Relaxed point defects in LiTa3O8 (P21/c)

Each is one defect in a periodic cell, named by the atoms that it adds and removes. Nearby atoms may have rearranged, and its site needn't be the most stable one. Unless it was free, the lattice is the bulk crystal's, which may come from another functional.

One interstitial H atom (HLi8O64Ta24, charge -1), loosely relaxed in r2SCAN:
97
Lattice="7.4632 -5.0446 0.0056 7.4632 5.0446 0.0056 2.9222 0 14.5837" pbc="T T T"
H 10.164 -2.145 0.509
O 2.458 -0.503 0.579
O 9.858 -0.112 0.591
O 6.123 -2.201 0.717
O 6.18 2.831 0.699
Li 8.739 -3.874 1.079
Ta 12.651 1.22 1.132
Ta 5.345 1.174 1.157
Li 8.835 1.364 1.178
O 14.468 0.33 1.427
O 7.089 0.268 1.469
O 11.034 2.177 1.492
O 3.765 1.967 1.763
Ta 10.358 -1.348 2.14
O 8.489 -2.093 2.196
O 12.144 -0.472 2.177
O 4.75 -0.483 2.283
O 8.518 3.047 2.262
Ta 6.784 -1.361 2.41
Ta 6.799 3.747 2.378
Ta 2.964 -1.277 2.457
O 5.831 -3.008 3.155
O 2.11 0.339 3.19
O 9.595 0.286 3.18
O 5.966 2.059 3.165
O 10.444 -2.137 4.028
O 10.526 2.848 4.118
O 6.823 -0.472 4.174
O 14.274 -0.445 4.159
Ta 9.746 -3.71 4.814
Ta 9.711 1.149 4.821
Ta 5.88 1.228 4.939
O 7.932 -2.945 5.046
O 4.153 0.533 5.007
O 11.608 0.48 5.049
Ta 13.322 1.206 4.965
O 7.984 2.086 5.059
O 9.086 -0.407 5.841
O 9.107 4.679 5.81
O 5.61 -2.198 5.875
O 5.646 2.855 5.858
Li 3.703 -1.276 6.102
Ta 7.494 3.762 6.143
Ta 7.416 -1.3 6.174
Li 11.283 -1.273 6.16
O 6.517 0.336 6.608
O 13.983 0.324 6.605
O 10.204 -3.03 6.708
O 10.19 1.974 6.723
O 7.649 -2.003 7.881
O 7.67 3.062 7.869
O 3.86 -0.338 7.983
O 11.327 -0.345 8.021
Ta 10.425 -3.754 8.416
Li 6.605 1.294 8.439
Ta 10.42 1.29 8.42
Li 14.069 1.286 8.46
O 12.208 -2.848 8.744
O 12.211 2.189 8.73
O 8.753 -4.645 8.775
O 8.749 0.385 8.783
O 6.229 -0.499 9.548
O 9.887 2.945 9.55
O 9.877 -2.106 9.56
O 13.697 -0.501 9.569
Ta 4.521 -1.222 9.668
Ta 8.137 -1.211 9.738
Ta 11.986 -1.216 9.703
Ta 8.144 3.828 9.719
O 3.558 0.435 10.411
O 7.28 -2.866 10.471
O 11.029 0.433 10.462
O 7.325 2.184 10.481
O 8.22 -0.333 11.414
O 15.706 -0.339 11.411
O 11.998 2.959 11.442
O 11.987 -2.079 11.469
Ta 10.994 -3.711 12.19
Ta 7.416 1.34 12.191
Ta 14.836 1.295 12.161
O 9.284 -3.007 12.291
O 5.672 0.445 12.337
Ta 11.05 1.284 12.251
O 9.331 2.013 12.339
O 13.12 0.416 12.386
O 6.794 -2.129 13.111
O 14.25 -2.109 13.119
O 3.341 -0.316 13.125
O 10.795 -0.324 13.213
Li 8.942 -1.257 13.444
Li 9.007 3.83 13.434
Ta 5.14 -1.199 13.451
Ta 12.581 -1.244 13.632
O 11.552 -2.866 13.872
O 11.671 2.233 13.886
O 7.918 0.518 14.019
O 15.383 0.53 13.996

One interstitial H atom (HLi8O64Ta24, charge -3), loosely relaxed in r2SCAN:
97
Lattice="7.4632 -5.0446 0.0056 7.4632 5.0446 0.0056 2.9222 0 14.5837" pbc="T T T"
O 9.779 -0.472 0.503
O 2.477 -0.506 0.551
O 6.145 -2.264 0.739
O 6.223 2.788 0.692
H 11.9 -0.669 1.024
Ta 5.245 1.172 1.177
Li 8.766 1.301 1.175
Li 8.942 -3.766 1.285
Ta 12.665 0.974 1.313
O 7.061 0.29 1.41
O 3.657 2.224 1.438
O 14.632 0.377 1.482
O 11.073 2.149 1.513
O 8.624 -1.949 2.242
O 4.684 -0.409 2.24
Ta 6.857 -1.392 2.284
Ta 10.613 -1.114 2.282
O 8.526 3.061 2.273
Ta 6.726 3.785 2.327
Ta 2.932 -1.405 2.444
O 12.417 -0.302 3.016
O 5.887 2.017 3.121
O 5.879 -2.984 3.155
O 2.191 0.373 3.152
O 9.649 0.405 3.175
O 10.593 -2.145 4.065
O 6.818 -0.486 4.142
O 14.519 -0.476 4.236
O 10.569 2.845 4.184
Ta 9.789 -3.717 4.756
Ta 13.288 1.031 4.828
Ta 5.895 1.21 4.906
Ta 9.717 1.158 4.893
O 7.995 -2.977 5.004
O 4.179 0.501 5.034
O 7.985 2.07 5.067
O 11.553 0.465 5.264
O 5.637 -2.329 5.787
O 9.044 -0.428 5.803
O 5.684 2.839 5.843
O 1.737 -0.361 5.862
Li 3.73 -1.289 6.006
Ta 7.356 -1.366 6.072
Li 11.3 -1.336 6.115
Ta 7.565 3.79 6.109
O 6.495 0.278 6.582
O 14.009 0.311 6.57
O 10.224 -3.008 6.711
O 10.127 2.039 6.766
O 7.625 -2 7.846
O 7.661 3.062 7.878
O 3.865 -0.334 7.975
O 11.317 -0.323 7.995
Li 6.628 1.278 8.348
Ta 10.421 -3.749 8.387
Ta 10.389 1.301 8.434
Li 14.042 1.283 8.353
O 12.224 -2.844 8.717
O 12.211 2.201 8.722
O 8.755 -4.633 8.763
O 8.737 0.401 8.76
O 9.89 -2.087 9.516
O 6.222 -0.48 9.519
O 13.683 -0.476 9.535
Ta 4.52 -1.208 9.645
Ta 11.977 -1.207 9.639
O 9.886 2.963 9.557
Ta 8.11 -1.26 9.686
Ta 8.12 3.827 9.69
O 3.572 0.451 10.415
O 11.023 0.451 10.43
O 7.334 -2.838 10.497
O 7.324 2.216 10.5
O 8.219 -0.302 11.345
O 11.991 -2.071 11.42
O 15.694 -0.314 11.382
O 11.991 2.975 11.424
Ta 11.031 -3.732 12.207
Ta 7.438 1.298 12.188
Ta 11.041 1.322 12.21
Ta 14.903 1.29 12.244
O 9.349 -2.971 12.28
O 5.672 0.44 12.32
O 13.12 0.453 12.312
O 9.334 2.052 12.326
O 6.802 -2.095 13.085
O 14.265 -2.109 13.108
O 3.332 -0.327 13.124
O 10.774 -0.324 13.102
Ta 12.575 -1.223 13.418
Ta 5.144 -1.205 13.461
Li 8.967 3.804 13.485
Li 8.935 -1.314 13.585
O 11.696 -2.868 13.861
O 11.699 2.197 13.875
O 7.924 0.521 13.994
O 15.441 0.605 13.97

One interstitial H atom (HLi8O64Ta24, charge -2, atomic moments summing to 0.8 μB), loosely relaxed in r2SCAN:
97
Lattice="7.4632 -5.0446 0.0056 7.4632 5.0446 0.0056 2.9222 0 14.5837" pbc="T T T"
O 9.71 -0.493 0.518
O 2.464 -0.537 0.577
O 6.16 -2.266 0.744
O 6.187 2.853 0.738
H 11.744 -0.558 0.976
Li 8.794 1.255 1.14
Ta 5.241 1.201 1.16
Li 8.914 -3.796 1.255
Ta 12.666 1.051 1.291
O 7.054 0.309 1.41
O 3.638 2.205 1.426
O 14.555 0.281 1.457
O 11.089 2.146 1.505
O 4.705 -0.406 2.248
O 8.618 -1.977 2.263
Ta 6.877 -1.362 2.311
Ta 10.596 -1.136 2.281
O 8.563 2.99 2.299
Ta 6.841 3.707 2.404
Ta 2.988 -1.359 2.466
O 12.412 -0.274 2.916
O 5.902 -2.971 3.145
O 5.89 2.043 3.137
O 2.175 0.352 3.151
O 9.654 0.391 3.174
O 10.605 -2.164 4.044
O 6.824 -0.471 4.135
O 14.505 -0.482 4.227
O 10.586 2.846 4.165
Ta 9.785 -3.719 4.772
Ta 13.29 1.051 4.828
Ta 9.713 1.149 4.895
Ta 5.893 1.205 4.929
O 7.999 -2.974 5.003
O 4.179 0.495 5.028
O 7.991 2.078 5.059
O 11.565 0.458 5.228
O 5.641 -2.32 5.782
O 1.732 -0.365 5.847
O 9.048 -0.432 5.795
O 5.692 2.84 5.852
Li 3.723 -1.29 6.026
Ta 7.368 -1.373 6.096
Li 11.317 -1.331 6.139
Ta 7.563 3.78 6.138
O 6.503 0.278 6.584
O 14.014 0.313 6.558
O 10.227 -3.016 6.699
O 10.138 2.027 6.751
O 7.633 -2.007 7.849
O 7.672 3.054 7.884
O 3.868 -0.333 7.975
O 11.323 -0.322 7.993
Ta 10.426 -3.748 8.39
Li 6.629 1.278 8.374
Ta 10.393 1.3 8.432
Li 14.033 1.279 8.358
O 12.224 -2.842 8.713
O 12.212 2.202 8.716
O 8.759 -4.637 8.76
O 8.741 0.397 8.758
O 9.892 -2.089 9.515
O 6.231 -0.484 9.521
O 13.691 -0.48 9.536
Ta 4.527 -1.211 9.644
Ta 11.982 -1.206 9.641
O 9.887 2.96 9.557
Ta 8.12 -1.248 9.705
Ta 8.132 3.839 9.704
O 3.572 0.45 10.408
O 11.025 0.454 10.424
O 7.33 -2.837 10.497
O 7.318 2.216 10.496
O 11.993 -2.072 11.423
O 8.224 -0.299 11.359
O 15.699 -0.315 11.393
O 11.993 2.976 11.427
Ta 11.025 -3.735 12.197
Ta 7.426 1.316 12.179
Ta 11.032 1.326 12.203
Ta 14.894 1.3 12.232
O 9.347 -2.969 12.268
O 5.675 0.437 12.329
O 13.12 0.448 12.322
O 9.326 2.057 12.333
O 6.799 -2.097 13.095
O 14.256 -2.104 13.119
O 3.335 -0.327 13.126
O 10.765 -0.322 13.093
Ta 12.556 -1.23 13.416
Ta 5.139 -1.209 13.462
Li 8.965 3.821 13.486
Li 8.948 -1.305 13.559
O 11.682 -2.873 13.861
O 11.692 2.194 13.874
O 7.92 0.532 14.003
O 15.463 0.628 13.969

One interstitial H atom (HLi16O128Ta48, charge +1), loosely relaxed in r2SCAN:
193
Lattice="7.4632 -10.0893 0.0056 7.4632 10.0893 0.0056 2.9222 0 14.5837" pbc="T T T"
O 9.926 -5.575 0.585
O 2.455 -0.528 0.591
O 9.931 -0.527 0.589
O 9.923 4.516 0.582
O 6.134 -7.236 0.705
O 6.125 -2.178 0.713
O 6.128 2.856 0.714
O 6.143 7.909 0.73
Ta 5.214 -3.804 1.131
Ta 5.224 1.224 1.135
Ta 12.684 1.222 1.121
Ta 5.231 6.272 1.139
Li 8.884 -3.806 1.152
Li 1.406 1.231 1.155
Li 8.871 1.229 1.153
Li 8.869 6.279 1.161
O 7.026 -4.698 1.426
O 7.015 0.329 1.443
O 7.019 5.371 1.449
O 3.545 -2.912 1.489
O 11.025 -2.914 1.491
O 14.477 0.338 1.475
O 3.55 2.124 1.489
O 11.018 2.125 1.476
O 4.694 -5.467 2.249
O 8.496 -7.066 2.26
O 8.506 -2.019 2.263
O 4.686 -0.425 2.269
O 12.156 -0.42 2.275
O 8.507 3.02 2.262
O 4.688 4.619 2.263
O 8.496 8.075 2.285
Ta 10.41 -6.357 2.425
Ta 6.797 -6.319 2.35
Ta 2.946 -1.31 2.441
Ta 6.794 -1.306 2.379
Ta 10.411 -1.314 2.439
Ta 14.247 -1.305 2.402
Ta 6.794 3.729 2.378
Ta 10.415 3.726 2.427
O 5.834 -2.968 3.149
O 13.261 2.105 3.134
O 9.569 -4.708 3.176
O 13.297 -2.963 3.168
O 2.107 0.338 3.201
O 9.584 0.34 3.188
O 5.828 2.078 3.154
O 9.588 5.384 3.181
O 3.046 -2.181 4.132
O 10.513 -2.194 4.125
O 3.025 2.862 4.124
O 10.524 2.864 4.117
O 6.798 -5.5 4.151
O 6.798 -0.444 4.159
O 14.263 -0.43 4.215
O 6.795 4.599 4.158
Ta 13.295 1.255 4.85
Ta 9.676 -3.851 4.865
Ta 5.86 -3.831 4.923
Ta 2.223 1.225 4.873
Ta 5.832 1.207 4.927
Ta 9.687 1.214 4.87
Ta 5.819 6.232 4.925
Ta 9.728 6.225 4.872
O 11.578 -4.572 5.042
O 7.94 -2.959 5.041
O 11.606 0.506 5.036
O 7.945 2.091 5.043
O 11.605 5.532 5.046
O 7.896 -8.042 5.078
O 4.114 0.492 5.053
O 7.952 7.116 5.06
O 9.069 -5.457 5.816
O 9.091 -0.399 5.818
O 9.083 4.642 5.821
O 5.625 -2.204 5.867
O 13.074 -2.212 5.868
O 1.555 -0.369 5.855
O 5.616 2.841 5.867
O 13.075 2.83 5.882
Ta 14.908 -1.395 6.148
Li 11.156 -1.335 6.087
Ta 7.402 -6.348 6.183
Li 11.224 -6.346 6.16
Li 3.771 -1.299 6.156
Ta 7.416 -1.293 6.167
Ta 7.409 3.742 6.17
Li 11.231 3.748 6.156
O 6.501 -4.719 6.597
O 6.505 0.332 6.593
O 6.501 5.372 6.595
O 10.171 -8.096 6.732
O 10.178 -3.063 6.715
O 13.797 0.263 6.723
O 10.194 1.993 6.721
O 10.184 7.037 6.726
H 12.926 0.033 7.177
O 7.66 -7.037 7.888
O 7.662 -1.995 7.869
O 11.46 -0.29 7.95
O 7.659 3.045 7.872
O 7.655 8.079 7.871
O 11.338 -5.379 8.004
O 3.866 -0.335 8.002
O 11.341 4.712 8.003
Li 6.612 -3.749 8.448
Ta 10.436 -3.749 8.425
Ta 2.96 1.293 8.434
Li 6.61 1.292 8.446
Ta 10.448 1.307 8.431
Ta 10.432 6.336 8.435
Li 6.61 6.322 8.455
Li 14.176 1.355 8.601
O 4.759 -2.845 8.727
O 12.228 -2.844 8.72
O 4.751 2.196 8.726
O 12.245 2.205 8.738
O 8.762 -4.639 8.778
O 8.797 0.379 8.756
O 16.211 0.397 8.789
O 8.76 5.435 8.775
O 9.918 -2.075 9.534
O 6.255 -0.497 9.546
O 9.904 2.946 9.54
O 9.894 -7.136 9.56
O 6.256 -5.533 9.561
O 13.717 -0.507 9.569
O 6.249 4.537 9.554
O 9.898 7.992 9.556
Ta 11.996 -6.261 9.674
Ta 8.164 -6.231 9.74
Ta 4.543 -1.212 9.669
Ta 8.159 -1.209 9.723
Ta 12.005 -1.228 9.691
Ta 15.623 -1.214 9.748
Ta 8.154 3.834 9.729
Ta 12.008 3.84 9.675
O 11.043 -4.597 10.44
O 3.574 0.441 10.437
O 11.043 0.435 10.422
O 11.04 5.489 10.442
O 7.335 -2.86 10.471
O 14.784 -2.868 10.481
O 7.327 2.175 10.468
O 14.791 2.19 10.482
O 8.269 -5.379 11.426
O 4.547 -2.078 11.446
O 8.266 -0.34 11.405
O 15.731 -0.342 11.423
O 4.543 2.963 11.446
O 12.009 2.963 11.447
O 8.262 4.7 11.414
O 12.02 -2.087 11.451
Ta 7.427 -3.721 12.163
Ta 11.046 -3.745 12.226
Ta 3.583 1.305 12.215
Ta 7.429 1.311 12.156
Ta 11.049 1.305 12.212
Ta 14.892 1.318 12.168
Ta 7.429 6.354 12.162
Ta 11.049 6.354 12.22
O 9.335 -8.07 12.34
O 13.15 -4.621 12.341
O 9.338 -3.021 12.337
O 5.686 0.425 12.334
O 13.153 0.425 12.334
O 9.337 2.016 12.33
O 13.152 5.472 12.338
O 9.335 7.064 12.337
O 6.823 -2.123 13.115
O 14.288 -2.131 13.118
O 10.828 -0.331 13.148
O 6.826 2.915 13.109
O 14.286 2.913 13.121
O 10.821 -5.376 13.161
O 3.359 -0.327 13.158
O 10.822 4.718 13.156
Li 8.965 -6.274 13.439
Li 8.971 -1.228 13.437
Li 16.438 -1.24 13.45
Li 8.97 3.81 13.439
Ta 12.618 -6.278 13.458
Ta 5.149 -1.225 13.463
Ta 12.621 -1.227 13.466
Ta 12.611 3.817 13.459
O 11.71 -7.905 13.887
O 11.71 -2.856 13.886
O 11.704 2.184 13.879
O 11.709 7.232 13.889
O 7.912 -4.513 14.015
O 7.915 0.526 14.014
O 15.381 0.512 14.011
O 7.919 5.574 14.019

One interstitial H atom (HLi16O128Ta48, atomic moments summing to 0.8 μB), loosely relaxed in r2SCAN:
193
Lattice="7.4632 -10.0893 0.0056 7.4632 10.0893 0.0056 2.9222 0 14.5837" pbc="T T T"
O 9.931 -5.571 0.576
O 2.456 -0.527 0.584
O 9.926 -0.526 0.587
O 9.922 4.518 0.578
O 6.129 -7.235 0.7
O 6.124 -2.179 0.708
O 6.128 2.857 0.712
O 6.138 7.91 0.727
Ta 5.208 -3.801 1.135
Ta 5.219 1.227 1.14
Ta 12.681 1.224 1.125
Ta 5.23 6.269 1.142
Li 8.882 -3.812 1.156
Li 1.408 1.231 1.161
Li 8.869 1.231 1.157
Li 8.872 6.28 1.163
O 7.021 -4.699 1.423
O 7.018 0.329 1.441
O 7.022 5.373 1.444
O 3.544 -2.911 1.489
O 11.024 -2.914 1.487
O 14.475 0.338 1.472
O 3.551 2.12 1.481
O 11.014 2.124 1.474
O 4.689 -5.466 2.247
O 8.492 -7.062 2.258
O 8.505 -2.019 2.26
O 4.691 -0.428 2.268
O 12.152 -0.42 2.271
O 8.505 3.023 2.26
O 4.694 4.626 2.264
O 8.495 8.071 2.276
Ta 10.408 -6.36 2.438
Ta 6.791 -6.323 2.352
Ta 2.939 -1.299 2.449
Ta 6.791 -1.304 2.377
Ta 10.409 -1.316 2.442
Ta 14.247 -1.306 2.401
Ta 6.79 3.735 2.379
Ta 10.409 3.728 2.428
O 5.833 -2.967 3.146
O 5.832 2.078 3.15
O 13.259 2.104 3.131
O 9.57 -4.695 3.174
O 13.296 -2.966 3.163
O 2.109 0.338 3.195
O 9.585 0.34 3.187
O 9.585 5.382 3.18
O 6.797 -5.495 4.147
O 3.041 -2.172 4.134
O 10.513 -2.189 4.128
O 3.024 2.875 4.119
O 10.523 2.865 4.117
O 6.81 -0.448 4.158
O 14.246 -0.436 4.209
O 6.799 4.595 4.159
Ta 9.674 -3.853 4.864
Ta 5.855 -3.831 4.926
Ta 2.233 1.216 4.886
Ta 5.843 1.206 4.926
Ta 9.703 1.21 4.874
Ta 13.313 1.264 4.86
Ta 5.817 6.239 4.929
Ta 9.712 6.234 4.869
O 11.576 -4.571 5.04
O 7.939 -2.957 5.041
O 11.609 0.512 5.041
O 7.956 2.093 5.049
O 11.601 5.541 5.041
O 7.946 7.121 5.045
O 7.871 -8.046 5.092
O 4.137 0.491 5.055
O 9.066 -5.455 5.815
O 9.096 -0.402 5.82
O 9.083 4.639 5.822
O 5.625 -2.198 5.867
O 13.043 -2.214 5.863
O 1.522 -0.345 5.868
O 5.62 2.841 5.867
O 13.061 2.847 5.878
Li 11.226 -6.347 6.15
Ta 14.89 -1.387 6.141
Li 3.764 -1.292 6.147
Li 11.149 -1.332 6.075
Ta 7.401 -6.358 6.176
Ta 7.419 -1.295 6.165
Ta 7.412 3.743 6.166
Li 11.222 3.757 6.151
O 6.499 -4.719 6.594
O 6.517 0.332 6.596
O 6.5 5.374 6.594
O 10.184 -8.085 6.735
O 10.178 -3.06 6.72
O 13.76 0.264 6.736
O 10.195 1.995 6.727
O 10.177 7.04 6.727
H 12.892 0.023 7.179
O 7.657 -7.037 7.89
O 7.659 -1.998 7.87
O 7.656 3.045 7.875
O 7.646 8.095 7.882
O 11.334 -5.38 8.001
O 3.861 -0.337 8
O 11.438 -0.298 7.958
O 11.338 4.71 8.003
Li 6.609 -3.753 8.442
Ta 10.433 -3.75 8.425
Ta 2.956 1.293 8.433
Li 6.608 1.292 8.446
Ta 10.439 1.308 8.434
Ta 10.428 6.337 8.432
Li 6.608 6.327 8.451
Li 14.177 1.35 8.599
O 4.758 -2.848 8.725
O 12.224 -2.846 8.727
O 4.752 2.194 8.73
O 12.241 2.2 8.742
O 8.759 -4.641 8.778
O 8.789 0.378 8.758
O 16.211 0.403 8.798
O 8.758 5.436 8.776
O 9.911 -2.078 9.538
O 6.249 -0.498 9.543
O 9.9 2.948 9.543
O 9.893 -7.134 9.559
O 6.249 -5.532 9.561
O 13.705 -0.505 9.576
O 6.243 4.539 9.554
O 9.897 7.992 9.554
Ta 11.99 -6.263 9.673
Ta 8.157 -6.238 9.736
Ta 4.535 -1.214 9.665
Ta 8.151 -1.214 9.722
Ta 11.997 -1.227 9.693
Ta 15.613 -1.227 9.727
Ta 8.146 3.832 9.726
Ta 12.003 3.837 9.673
O 11.037 -4.598 10.442
O 3.574 0.438 10.438
O 11.035 0.434 10.428
O 11.037 5.487 10.442
O 7.329 -2.864 10.47
O 14.779 -2.872 10.487
O 7.327 2.174 10.468
O 14.783 2.188 10.478
O 8.265 -5.382 11.425
O 4.543 -2.081 11.442
O 8.258 -0.343 11.403
O 15.718 -0.338 11.414
O 4.537 2.96 11.444
O 12.004 2.962 11.448
O 8.257 4.699 11.414
O 12.012 -2.088 11.455
Ta 7.423 -3.726 12.164
Ta 11.042 -3.748 12.228
Ta 3.58 1.304 12.215
Ta 7.426 1.309 12.161
Ta 11.047 1.304 12.217
Ta 14.892 1.304 12.161
Ta 7.424 6.35 12.166
Ta 11.044 6.353 12.22
O 9.331 -8.07 12.337
O 13.143 -4.621 12.341
O 9.334 -3.022 12.337
O 5.681 0.424 12.332
O 13.145 0.423 12.337
O 9.335 2.016 12.33
O 13.147 5.471 12.336
O 9.332 7.065 12.336
O 6.82 -2.124 13.111
O 14.283 -2.131 13.12
O 6.821 2.914 13.104
O 14.281 2.912 13.117
O 10.813 -5.379 13.161
O 3.354 -0.33 13.156
O 10.821 -0.333 13.151
O 10.819 4.716 13.154
Li 8.957 -6.276 13.437
Li 8.964 -1.228 13.437
Li 16.43 -1.239 13.447
Li 8.966 3.81 13.44
Ta 12.612 -6.279 13.462
Ta 5.145 -1.226 13.462
Ta 12.615 -1.23 13.467
Ta 12.613 3.815 13.457
O 11.707 -7.909 13.889
O 11.705 -2.859 13.89
O 11.701 2.184 13.883
O 11.706 7.23 13.889
O 7.906 -4.513 14.014
O 7.911 0.527 14.012
O 15.376 0.514 14.01
O 7.918 5.572 14.018
